Relaxed structures: amorphous SiO2/HfO2 with an oxide layer of 75% Mo and 25% Y

Each slab has the added oxide between SiO2 below and HfO2 above. Learned potentials melted, quenched and relaxed it. DFT then relaxed only its middle, for up to 12 steps.

A slab (Hf24Mo6O117Si24Y2), relaxed in r2SCAN:
173
Lattice="10.5 0 0 0 10.5 0 0 0 30" pbc="T T F"
O 3.696 0.195 5.023
O 1.957 2.213 5.061
O 0.95 10.071 5.11
O 6.264 9.827 5.224
O 7.103 7.134 5.397
O 8.821 9.131 5.406
Si 2.177 0.62 5.484
O 6.562 4.452 5.491
O 9.173 5.46 5.487
O 1.336 4.87 5.577
O 0.394 7.495 5.738
O 3.919 3.954 5.836
Si 5.102 0.3 5.88
Si 2.313 3.588 5.927
Si 7.601 5.665 5.934
Si 7.304 8.705 5.851
Si 10.387 9.056 5.894
O 5.554 1.892 6
Si 0.138 5.901 6.088
Si 5.445 3.518 6.294
O 2.238 0.575 7.092
O 10.259 9.547 7.437
O 4.855 10.169 7.364
O 2.057 3.175 7.475
O 6.982 8.707 7.465
O 7.612 5.646 7.556
O 0.058 5.784 7.702
O 5.776 3.847 7.884
Si 1.889 1.726 8.159
Si 5.565 8.991 8.23
O 4.657 7.613 8.269
O 0.335 1.472 8.556
O 2.255 6.63 8.566
Si 6.919 4.729 8.688
Si 10.296 10.442 8.765
Si 0.927 5.848 9.06
Si 3.675 6.806 9.3
O 2.917 1.481 9.359
O 7.982 3.763 9.431
O 8.847 0.18 9.487
O 1.297 4.449 9.828
O 4.067 5.249 9.759
O 5.738 9.423 9.76
O 0.794 9.693 9.789
O 6.449 5.747 9.877
O 0.144 6.691 10.212
Si 5.302 5.044 10.819
O 3.438 7.502 10.761
Si 3.251 1.413 10.935
Si 8.585 0.62 11.044
Si 7.662 3.548 11.011
O 4.71 0.821 11.228
O 6.014 3.613 11.165
Si 1.885 4.08 11.305
Si 5.711 10.003 11.284
O 8.372 2.186 11.4
O 3.094 2.986 11.384
Si 0.845 10.015 11.38
Si 10.255 7.325 11.621
O 7.25 10.443 11.58
O 2.127 0.453 11.653
O 8.607 7.427 11.663
O 9.963 0.238 11.819
O 8.246 4.724 11.964
O 0.732 8.523 12.043
O 0.665 3.32 12.101
O 2.292 5.457 12.078
O 4.89 5.811 12.183
Si 3.445 6.662 12.186
O 5.322 9.016 12.456
Si 8.387 6.151 12.69
O 10.137 6.263 12.965
O 3.252 7.491 13.503
Mo 0.543 2.823 13.912
O 7.476 6.303 13.965
O 1.708 10.342 14.205
O 9.998 1.561 14.333
Y 4.807 8.708 14.488
O 2.066 2.559 14.584
O 5.286 3.366 14.582
O 10.391 4.394 14.649
O 0.39 8.052 14.74
O 5.347 0.529 14.764
Mo 0.335 6.215 14.966
Y 6.101 5.243 15.305
Mo 5.863 2.007 15.602
Mo 1.463 9.444 15.604
O 1.831 5.966 15.759
O 4.594 6.666 15.973
O 3.151 8.962 16.035
O 7.532 0.855 16.185
O 7.358 3.404 16.162
O 9.55 6.245 16.176
O 6.353 8.89 16.312
O 0.988 0.088 16.869
O 4.945 2.04 17.009
O 9.132 9.2 16.987
Mo 7.478 9.904 17.162
O 1.101 7.99 17.283
Hf 3.156 7.127 17.381
O 6.883 5.55 17.466
Hf 8.293 3.816 17.907
Hf 9.722 7.439 17.901
O 5.051 7.291 18.522
O 9.749 2.719 18.59
O 6.875 0.009 18.745
O 2.781 5.751 18.706
O 7.77 7.929 18.69
O 9.294 5.603 18.765
Mo 6.58 6.597 18.874
O 2.954 8.553 18.939
Hf 1.346 9.879 18.88
O 2.651 0.832 19.051
O 6.991 3.133 19.159
O 10.472 8.089 19.568
O 10.289 0.276 19.907
O 6.541 5.495 20.258
O 3.69 3.461 20.371
Hf 10.205 2.361 20.466
O 0.962 4.163 20.494
Hf 2.835 5.199 20.596
Hf 3.357 1.564 20.676
Hf 10.106 5.678 20.741
Hf 6.683 0.207 20.788
O 4.77 9.944 20.803
Hf 3.407 8.515 20.881
O 1.64 9.421 21.049
Hf 6.941 3.558 21.06
O 8.872 4.068 21.053
O 4.299 6.754 21.182
O 8.122 9.512 21.168
O 8.196 1.736 21.284
O 5.43 1.875 21.328
Hf 9.996 9.083 21.251
O 1.494 1.767 21.402
O 1.429 6.641 21.36
O 8.87 7.073 21.43
O 3.219 0.183 22.986
O 6.723 0.183 22.986
O 10.222 0.183 22.987
O 3.226 5.434 22.986
O 6.728 5.433 22.983
O 10.224 5.432 22.985
O 3.227 2.711 23.186
O 6.729 2.712 23.183
O 10.227 2.711 23.184
O 3.226 7.962 23.18
O 6.725 7.961 23.177
O 10.226 7.961 23.18
Hf 1.476 1.599 23.472
Hf 4.979 1.601 23.47
Hf 8.476 1.598 23.472
Hf 1.476 6.85 23.467
Hf 4.975 6.849 23.466
Hf 8.476 6.849 23.465
Hf 3.228 4.185 24.572
Hf 6.729 4.188 24.57
Hf 10.226 4.185 24.572
Hf 3.225 9.437 24.57
Hf 6.724 9.434 24.569
Hf 10.224 9.435 24.57
O 1.473 0.231 24.944
O 4.973 0.232 24.942
O 8.474 0.232 24.947
O 1.477 5.48 24.941
O 4.979 5.481 24.939
O 8.476 5.484 24.943
O 1.476 3.039 25
O 4.98 3.041 24.997
O 8.477 3.042 24.997
O 1.475 8.29 24.992
O 4.976 8.289 24.993
O 8.473 8.291 24.989

A slab (Hf24Mo6O117Si24Y2), relaxed in r2SCAN:
173
Lattice="10.5 0 0 0 10.5 0 0 0 31" pbc="T T F"
O 6.327 1.685 5.533
O 8.274 3.358 5.451
O 5.627 4.313 5.767
O 10.084 5.055 5.861
O 4.597 10.316 5.893
O 1.891 0.118 5.992
Si 6.782 3.162 6.023
O 0.167 2.249 6.166
Si 9.652 3.538 6.307
O 1.067 7.062 6.313
O 9.02 7.674 6.333
O 9.786 10.264 6.292
O 7.184 9.766 6.395
Si 5.993 0.391 6.46
O 3.271 8.268 6.532
O 3.303 5.57 6.608
Si 3.222 9.884 6.613
Si 0.534 0.724 6.695
Si 10.114 6.482 6.671
Si 8.67 9.215 6.823
Si 4.653 4.762 7.032
Si 2.508 6.942 7.025
O 6.888 3.154 7.651
O 4.352 3.371 7.869
O 9.363 3.619 7.891
O 5.704 0.952 7.984
O 5.41 5.811 7.998
O 3.261 10.345 8.165
O 0.81 0.624 8.325
O 9.987 6.098 8.263
O 8.748 9.251 8.445
Si 5.638 2.513 8.457
O 2.224 7.022 8.617
Si 9.175 4.836 8.929
O 6.569 7.898 8.943
Si 2.168 0.381 9.214
O 7.698 5.417 9.193
Si 6.348 6.304 9.198
Si 7.689 8.894 9.604
O 2.521 1.913 9.823
O 5.726 2.69 10.027
O 2.979 4.714 9.963
Si 2.428 6.295 10.057
O 6.959 10.21 10.221
O 9.799 4.32 10.311
O 2.081 9.798 10.403
Si 2.683 3.268 10.713
O 5.668 6.016 10.651
O 3.347 7.4 10.802
O 8.396 8.123 10.843
O 1.063 6.143 10.898
O 4.558 9.739 11.195
Si 3.158 8.937 11.295
Si 0.277 4.846 11.486
Si 5.481 2.7 11.62
Si 6.043 10.23 11.571
O 1.407 3.607 11.709
O 3.853 2.936 11.838
O 5.945 1.251 12.168
O 6.245 3.985 12.225
Si 6.046 5.607 12.18
Si 7.884 8.024 12.39
O 7.285 6.533 12.618
O 6.729 9.17 12.592
O 10.027 5.204 12.808
O 2.677 8.815 12.81
O 4.85 5.941 13.254
O 1.715 0.7 13.414
O 9.1 8.28 13.372
Y 2.103 2.646 14.046
Si 2.018 9.742 13.968
O 7.949 4.417 14.339
O 0.079 3.277 14.41
O 0.812 8.883 14.583
Mo 9.561 4.715 14.688
Si 9.939 8.079 14.736
O 2.675 4.83 14.754
Mo 4.044 5.881 14.941
O 10.158 6.497 15.036
O 4.303 2.607 15.182
O 3.123 9.924 15.164
O 3.428 7.433 15.44
O 5.748 8.712 15.917
O 9.131 8.7 15.99
O 5.071 5.368 16.242
O 2.027 1.957 16.273
O 9.407 4.288 16.537
Mo 4.227 9.159 16.479
O 8.935 1.534 16.687
Mo 3.702 2.044 16.729
O 7.76 6.488 16.741
O 4.442 0.408 17.203
Mo 8.601 7.817 17.57
Mo 9.103 2.86 17.695
O 3.934 3.173 18.048
O 3.853 8.335 17.97
O 7.388 3.456 18.243
Y 6.393 5.528 18.231
O 7.401 8.938 18.175
O 0.285 2.883 18.296
O 10.285 7.805 18.273
O 8.12 6.722 19.265
O 8.94 1.763 19.788
O 5.484 7.012 19.791
O 2.14 1.853 20.025
O 5.549 1.885 20.049
O 5.614 4.415 20.004
O 2.125 7.108 19.977
O 2.106 9.623 19.952
O 9.115 4.247 20.112
O 2.08 4.34 20.104
Hf 0.484 8.381 20.147
O 5.499 9.559 20.085
O 9.068 9.313 20.188
Hf 3.792 8.293 20.271
Hf 7.172 8.361 20.279
Hf 3.802 3.013 20.354
Hf 7.287 2.97 20.362
Hf 0.409 3.054 20.357
O 0.09 6.825 21.385
Hf 2.079 0.442 21.529
Hf 9.057 0.366 21.506
Hf 8.975 5.626 21.537
Hf 2.025 5.734 21.5
Hf 5.542 0.461 21.553
Hf 5.525 5.73 21.563
O 0.254 1.555 21.709
O 7.3 6.849 21.707
O 7.358 1.535 21.797
O 3.816 1.602 21.845
O 3.836 6.87 21.766
O 0.393 9.548 21.949
O 3.852 4.329 21.965
O 7.272 4.287 21.989
O 0.329 4.362 22.019
O 3.764 9.553 21.962
O 7.266 9.553 21.987
O 2.057 0.205 23.65
O 5.558 0.209 23.652
O 9.048 0.209 23.651
O 2.057 5.456 23.655
O 5.558 5.46 23.656
O 9.049 5.461 23.657
O 2.06 2.93 23.846
O 9.059 2.933 23.849
O 2.059 8.179 23.848
O 9.058 8.182 23.85
O 5.561 2.932 23.851
O 5.559 8.182 23.852
Hf 0.31 4.045 24.138
Hf 3.81 4.045 24.137
Hf 7.309 4.05 24.14
Hf 0.31 9.294 24.134
Hf 3.811 9.294 24.135
Hf 7.309 9.299 24.137
Hf 2.06 1.458 25.233
Hf 5.56 1.459 25.237
Hf 9.058 1.46 25.236
Hf 2.059 6.709 25.238
Hf 5.56 6.71 25.241
Hf 9.058 6.711 25.241
O 0.307 0.164 25.603
O 3.809 0.164 25.606
O 7.307 0.166 25.613
O 0.308 5.415 25.609
O 3.809 5.414 25.611
O 7.307 5.416 25.619
O 0.311 2.605 25.662
O 3.809 2.605 25.663
O 7.31 2.607 25.664
O 0.31 7.857 25.663
O 3.809 7.857 25.665
O 7.311 7.858 25.666

A slab (Hf24Mo6O117Si24Y2), relaxed in r2SCAN:
173
Lattice="10.5 0 0 0 10.5 0 0 0 31" pbc="T T F"
O 10.432 10.447 5.328
O 2.629 0.649 5.428
O 0.204 5.222 5.426
O 2.8 4.302 5.545
O 7.85 9.579 5.451
O 0.784 2.546 5.606
O 8.093 5.905 5.617
O 5.471 4.987 5.657
O 6.049 7.687 5.81
O 9.876 7.841 5.779
O 5.212 10.276 5.825
Si 1.084 0.961 5.909
Si 1.238 4.073 6.007
Si 9.383 9.387 6.021
O 4.524 2.376 6.141
Si 6.55 6.152 6.124
Si 9.622 6.257 6.126
Si 4.257 4.004 6.24
Si 6.425 9.243 6.209
Si 4.026 0.804 6.297
O 1.032 0.646 7.497
O 1.184 4.244 7.619
O 9.28 9.691 7.626
O 6.723 6.075 7.718
O 9.85 6.064 7.745
O 3.598 0.367 7.83
O 4.113 4.438 7.798
O 6.734 9.429 7.811
Si 2.177 0.593 8.619
Si 0.467 5.274 8.639
Si 8.024 10.09 8.574
O 7.815 1.216 8.665
O 5.628 2.714 8.944
Si 4.672 4.048 9.245
O 1.759 6.194 9.217
Si 6.241 6.572 9.199
O 1.976 9.63 9.35
O 5.244 7.887 9.392
Si 6.508 1.531 9.643
O 5.665 0.143 9.836
O 1.995 1.698 9.82
O 5.557 5.259 9.828
O 0.502 4.415 10.037
O 7.59 6.921 10.037
O 8.354 9.44 10.028
O 3.32 4.058 10.177
Si 2.035 5.052 10.393
Si 5.238 9.18 10.441
Si 2.216 9.371 10.927
Si 7.802 8.231 10.968
O 7.07 1.96 11.073
O 3.825 9.429 11.159
Si 1.329 1.611 11.336
O 10.383 2.382 11.467
O 6.367 8.732 11.538
O 1.295 0.014 11.643
O 1.744 8.006 11.597
O 2.099 5.521 11.925
O 9.418 5.085 12.054
O 8.805 7.805 12.174
Si 9.753 3.536 12.489
O 5.895 4.821 12.47
O 2.188 2.202 12.611
Si 7.361 1.745 12.652
Si 1.82 6.889 12.764
Si 9.363 6.433 12.949
O 7.956 0.342 13.097
O 8.364 2.96 13.059
O 5.95 2.183 13.396
O 0.333 6.903 13.419
O 0.328 3.646 13.704
Mo 5.501 3.935 13.844
Si 1.255 2.329 13.965
O 2.834 7.066 13.983
O 0.293 1.003 14.146
O 5.302 10.117 14.182
O 3.857 4.48 14.259
O 8.523 6.284 14.291
Y 9.249 9.739 14.316
O 6.47 4.729 15.126
O 7.436 8.604 15.297
O 1.869 2.353 15.468
Hf 3.532 6.112 15.595
O 5.253 7.305 15.594
Hf 7.152 6.628 15.655
Mo 5.663 9.484 15.683
O 4.838 2.466 15.8
O 1.029 9.463 15.779
O 1.758 4.905 15.975
O 9.244 0.29 16.204
Hf 0.637 0.86 16.251
O 4.027 9.441 16.493
O 6.47 0.225 16.668
O 10.103 2.814 16.869
O 4.485 4.906 17.081
Mo 5.244 3.275 17.25
Mo 1.052 3.86 17.191
O 2.607 6.984 17.154
O 7.015 3.322 17.335
Hf 2.233 9.013 17.291
Y 8.157 1.481 17.62
O 7.636 6.551 17.561
O 1.7 0.355 17.987
O 2.09 2.844 18.136
O 0.571 5.087 18.481
O 4.758 2.276 18.661
O 0.868 8.21 18.811
O 8.633 8.557 18.974
O 3.347 8.562 19.066
Hf 2.321 6.822 19.243
O 10.043 1.234 19.342
Mo 7.776 7.048 19.324
O 2.971 4.822 19.405
O 8.415 5.091 19.405
O 6.13 7.853 19.394
O 7.261 1.509 19.587
O 5.651 4.557 19.762
Hf 1.749 1.236 19.867
O 3.643 0.42 20.314
Hf 10.343 4.902 20.423
Hf 10.166 8.727 20.446
O 9.364 6.859 20.547
Hf 4.681 8.763 20.482
Hf 5.345 1.574 20.58
Mo 4.161 4.795 20.698
O 3.89 6.726 20.718
Hf 8.827 1.364 20.869
O 1.236 3.031 20.873
O 1.225 6.428 20.91
O 9.135 3.412 21.046
Hf 7.359 4.355 20.973
O 1.126 10.139 21.001
O 6.039 10.198 21.007
O 3.904 3.117 21.248
O 7.043 6.394 21.205
O 8.812 9.944 21.238
O 6.786 2.634 21.748
O 5.084 5.089 22.533
O 5.074 8.352 22.471
O 10.415 4.945 22.609
O 10.304 1.355 22.652
O 10.414 8.275 22.656
O 2.385 8.365 22.719
O 5.197 1.399 22.776
O 2.462 4.903 22.778
O 2.402 1.247 22.864
Hf 1.562 3.111 23.006
Hf 1.355 6.565 23.024
Hf 6.389 10.06 23.011
O 7.657 4.603 23.068
Hf 1.274 10.061 23.088
Hf 6.598 6.43 23.195
O 7.633 8.455 23.239
O 7.708 0.971 23.664
Hf 3.872 8.338 24.133
Hf 6.509 2.908 24.154
Hf 9.236 4.789 24.252
Hf 3.992 5.039 24.287
Hf 9.294 8.13 24.29
Hf 3.924 1.151 24.385
Hf 9.469 1.452 24.385
O 0.233 3.115 24.531
O 3.148 3.115 24.456
O 0.042 6.541 24.593
O 2.729 6.656 24.622
O 5.221 6.867 24.569
O 5.167 9.874 24.581
O 8.102 6.481 24.712
O 2.618 9.998 24.695
O 10.14 10.026 24.738
O 8.32 3.061 25.093
O 5.68 4.394 25.073
O 5.45 1.842 25.393

A slab (Hf24Mo6O117Si24Y2), relaxed in r2SCAN:
173
Lattice="10.5 0 0 0 10.5 0 0 0 31" pbc="T T F"
O 8.019 7.15 5.473
O 6.321 9.27 5.578
O 5.318 6.712 5.724
O 8.17 0.663 5.928
O 4.869 4.063 5.865
O 5.598 1.404 6.1
O 0.346 6.641 6.12
Si 6.573 7.713 6.051
O 3.066 2.214 6.278
Si 6.651 0.181 6.365
O 2.818 5.676 6.371
O 0.367 1.914 6.516
Si 4.449 5.534 6.465
Si 9.285 6.987 6.511
Si 4.62 2.615 6.598
O 8.524 3.012 6.697
Si 9.27 1.555 6.793
O 1.88 10.378 6.843
Si 1.857 1.486 7.075
Si 1.638 6.504 7.122
O 9.398 8.479 7.163
O 8.886 5.684 7.394
O 2.342 7.92 7.441
O 6.735 7.722 7.67
Si 8.494 4.187 7.81
O 6.513 10.289 7.963
O 9.37 0.597 8.116
O 4.791 5.529 8.06
Si 1.972 9.331 8.076
O 4.869 2.918 8.199
Si 9.541 9.507 8.419
O 7.057 4.287 8.51
O 1.124 5.967 8.588
O 2.27 1.735 8.663
O 9.59 3.572 8.838
Si 6.81 8.898 8.78
Si 5.484 4.293 8.855
O 0.569 9.319 8.913
O 3.149 9.835 9.068
O 8.332 9.048 9.393
Si 2.832 0.739 9.842
O 5.859 8.617 10.007
Si 0.953 6.05 10.186
Si 9.514 3.844 10.465
O 5.487 4.403 10.465
O 0.409 4.627 10.736
O 4.144 0.879 10.809
O 1.583 0.674 10.868
O 2.286 6.715 10.903
O 8.148 4.637 11.012
O 10.474 7.101 11.033
O 9.633 2.421 11.194
Si 6.61 5.029 11.492
O 6.256 6.613 11.599
Si 5.92 8.197 11.566
Si 1.269 7.489 11.989
O 4.511 8.892 12.075
Si 4.338 0.037 12.223
O 1.212 9.04 12.331
Si 1.508 0.119 12.38
O 8.244 0.697 12.517
O 7.064 8.896 12.465
Si 9.474 1.695 12.613
O 5.662 0.567 12.963
O 6.317 4.449 12.992
O 2.967 0.285 13.07
O 0.323 0.943 13.105
Si 7.099 10.323 13.26
O 1.529 6.683 13.366
O 9.127 2.897 13.687
O 3.966 5.74 13.908
O 3.934 2.947 13.991
Mo 4.961 4.22 14.333
Si 2.612 6.452 14.525
O 7.387 10.2 14.808
O 6.596 2.757 14.981
O 10.087 7.531 15.074
O 3.076 7.916 15.124
Mo 8.248 3.197 15.274
O 8.546 5.076 15.332
O 2.063 5.56 15.718
O 5.04 4.391 16.077
O 8.944 1.952 16.203
Mo 9.202 6.645 16.195
Mo 3.405 8.738 16.748
O 5.06 9.277 16.733
O 7.949 7.695 16.806
Y 7.159 9.992 16.88
O 2.355 10.143 16.915
O 2.472 2.964 17.167
Hf 1.59 4.657 17.415
O 10.287 5.855 17.402
O 7.597 3.802 17.453
O 0.028 3.32 17.914
O 0.234 8.454 17.9
O 3.262 7.552 17.995
O 6.758 1.205 18.115
Y 5.351 3.052 18.085
Hf 2.072 1.304 18.264
O 4.054 1.388 18.44
Mo 8.927 3.582 18.636
O 0.215 0.495 18.735
O 8.364 9.811 18.797
O 1.983 5.292 19.212
Mo 10.075 9.373 19.179
O 8.967 5.04 19.527
O 4.757 4.741 19.572
O 2.604 10.241 19.786
O 8.693 2.333 19.915
O 5.44 7.439 19.918
O 2.089 2.284 20.044
O 9.429 7.552 20.003
Hf 7.145 0.686 20.147
Hf 3.689 6.546 20.147
O 5.759 2.391 20.242
Hf 0.327 6.095 20.323
O 1.807 7.474 20.417
Hf 4.02 1.257 20.511
O 5.423 10.266 20.501
O 0.085 9.483 21.072
O 7.643 9.438 21.208
O 0.172 4.167 21.281
Hf 5.296 4.117 21.451
Hf 5.792 8.447 21.526
Hf 2.186 9.298 21.462
O 7.294 4.152 21.711
O 3.801 8.178 21.75
O 3.763 2.882 21.891
Hf 1.669 2.955 21.865
O 3.912 5.623 21.926
Hf 8.958 8.123 21.928
O 7.547 1.397 22.032
Hf 8.843 2.997 21.996
O 3.341 0.393 22.154
O 0.17 1.697 22.188
O -0.001 6.635 22.17
O 7.251 7.083 22.157
O 1.957 4.564 23.685
O 5.452 4.566 23.687
O 8.962 4.568 23.687
O 1.952 9.815 23.68
O 5.462 9.816 23.681
O 8.957 9.818 23.68
O 1.961 1.843 23.868
O 5.455 1.844 23.873
O 8.958 1.843 23.873
O 1.958 7.09 23.878
O 5.457 7.092 23.875
O 8.956 7.092 23.876
Hf 0.209 0.724 24.16
Hf 3.707 0.726 24.159
Hf 7.207 0.727 24.161
Hf 0.207 5.973 24.17
Hf 3.707 5.973 24.17
Hf 7.206 5.976 24.167
Hf 1.96 3.308 25.266
Hf 5.456 3.309 25.268
Hf 8.96 3.309 25.266
Hf 1.957 8.559 25.265
Hf 5.458 8.56 25.264
Hf 8.957 8.563 25.265
O 0.212 4.602 25.644
O 3.703 4.599 25.644
O 7.207 4.602 25.638
O 3.705 9.85 25.627
O 0.206 9.853 25.635
O 7.209 9.855 25.636
O 0.211 2.159 25.687
O 3.707 2.156 25.693
O 7.207 2.162 25.689
O 0.205 7.412 25.693
O 3.709 7.41 25.696
O 7.206 7.413 25.693

A slab (Hf24Mo6O117Si24Y2), relaxed in r2SCAN:
173
Lattice="10.5 0 0 0 10.5 0 0 0 31" pbc="T T F"
O 5.676 0.878 5.409
O 5.989 3.707 5.541
O 4.788 8.552 5.625
O 7.83 5.786 5.816
O 5.156 6.067 6.171
Si 5.198 10.013 6.228
Si 5.959 2.256 6.291
Si 6.423 5.077 6.317
O -0.001 6.681 6.263
O 2.629 6.923 6.303
Si 4.192 7.309 6.531
O 2.158 2.069 6.685
O 1.403 4.589 6.68
Si 8.938 6.659 6.671
O 8.448 8.192 6.664
O 8.978 0.225 6.899
O 7.445 2.252 6.914
O 3.774 10.405 6.897
Si 1.363 6.176 7.003
O 10.113 2.678 7.207
O 6.44 9.789 7.249
O 4.737 2.256 7.391
Si 1.163 3.161 7.367
Si 3.377 1.341 7.481
Si 8.837 1.728 7.511
Si 8.029 9.513 7.457
O 6.666 4.734 7.911
O 4.245 7.67 8.128
O 8.926 6.031 8.182
O 1.363 6.406 8.631
O 6.693 7.176 8.752
O 1.645 3.34 8.922
Si 7.486 5.762 8.865
O 2.813 1.052 8.978
O 8.643 1.626 9.119
O 8.263 9.516 9.067
Si 5.213 7.354 9.369
Si 2.342 2.288 9.934
Si 8.586 0.265 10.069
Si 1.316 6.646 10.216
O 4.984 6.032 10.253
O 1.06 8.259 10.343
O 5.108 8.643 10.317
O 3.625 3.118 10.453
O 7.699 5.572 10.476
O 8.968 7.891 10.884
O 9.92 10.286 10.923
O 2.615 6.114 10.985
O 7.471 0.476 11.215
O 1.473 1.793 11.195
O 0.218 5.933 11.196
Si 10.3 8.739 11.241
Si 4.075 6.002 11.601
Si 8.018 6.768 11.557
O 5.645 2.213 11.762
Si 4.287 3.071 11.917
Si 5.393 8.454 11.899
O 6.765 7.624 12.114
Si 6.29 0.817 12.244
O 4.451 4.635 12.373
O 5.356 9.978 12.416
O 4.293 7.38 12.485
Si 1.819 1.633 12.804
Si 10.419 6.404 12.753
O 0.197 8.116 12.773
O 3.339 2.257 12.927
O 8.805 6.18 12.853
O 1.843 0.085 13.262
O 6.725 1.096 13.779
O 0.874 2.512 13.75
O 0.739 5.715 13.912
Y 1.561 9.245 14.777
O 3.459 4.232 15.012
Si 5.905 0.815 15.132
Y 1.173 4.017 15.144
O 5.255 9.807 15.151
O 4.594 1.778 15.438
O 6.221 4.161 15.416
O 10.381 7.82 15.654
O 3.285 7.829 15.777
O 0.257 0.154 16.016
Mo 4.746 3.804 16.129
O 6.949 0.972 16.319
O 6.029 7.584 16.339
Mo 4.724 8.619 16.506
O 2.826 10.353 16.471
O 9.923 2.947 16.642
O 2.405 2.58 16.766
O 1.253 5.626 17.005
O 9.189 5.425 17.109
Mo 10.098 1.257 17.217
Mo 10.412 7.056 17.184
Mo 3.493 1.288 17.272
O 4.421 5.162 17.335
O 5.046 2.474 17.704
O 5.018 10.3 17.722
O 8.688 0.552 17.943
O 1.347 7.892 18.03
Hf 2.898 6.217 18.1
O 9.101 7.801 18.114
O 7.68 2.932 18.235
Hf 6.594 0.977 18.264
O 4.263 7.828 18.278
Mo 8.795 4.25 18.421
O 0.605 1.552 18.653
O 3.037 1.353 19.04
O 2.676 4.614 19.31
O 7.856 5.239 19.512
O 10.238 4.013 19.561
O 7.179 9.907 19.626
O 10.208 9.57 19.821
Hf 1.681 2.904 19.884
O 6.631 7.412 20.056
Hf 1.405 8.458 20.14
O 3.152 9.581 20.111
O 0.002 6.938 20.246
O 2.869 6.917 20.18
Hf 8.524 8.21 20.15
O 5.523 1.31 20.321
Hf 4.732 8.16 20.293
O 3.355 2.88 21.002
Hf 3.651 0.805 21.074
O 8.621 1.472 21.146
O 1.414 1.371 21.207
Hf 3.447 5.012 21.3
Hf 10.22 0.33 21.401
Hf 6.979 0.405 21.379
Hf 10.005 5.364 21.405
Hf 6.758 5.705 21.407
O 4.851 6.616 21.555
O 1.392 4.421 21.72
O 8.483 6.805 21.672
O 5.261 4.25 21.823
O 8.501 9.447 21.848
O 5.109 9.643 21.768
O 8.402 4.284 21.864
O 1.218 9.254 21.917
O 3.255 0.183 23.48
O 6.755 0.187 23.48
O 10.248 0.188 23.481
O 3.256 5.433 23.479
O 6.754 5.436 23.479
O 10.247 5.437 23.48
O 3.26 2.908 23.671
O 6.76 2.91 23.677
O 10.259 2.912 23.677
O 3.261 8.158 23.672
O 6.761 8.161 23.677
O 10.258 8.162 23.677
Hf 1.51 4.024 23.963
Hf 5.01 4.025 23.963
Hf 8.508 4.027 23.966
Hf 1.51 9.274 23.964
Hf 5.011 9.275 23.965
Hf 8.508 9.277 23.968
Hf 3.26 1.438 25.063
Hf 6.76 1.439 25.066
Hf 10.259 1.441 25.066
Hf 3.26 6.687 25.062
Hf 6.76 6.688 25.065
Hf 10.259 6.691 25.065
O 1.506 0.145 25.433
O 5.01 0.145 25.436
O 8.505 0.148 25.441
O 1.506 5.395 25.431
O 5.009 5.394 25.435
O 8.505 5.397 25.438
O 1.512 2.586 25.49
O 5.008 2.587 25.491
O 8.511 2.59 25.492
O 1.512 7.836 25.489
O 5.009 7.836 25.491
O 8.511 7.839 25.492
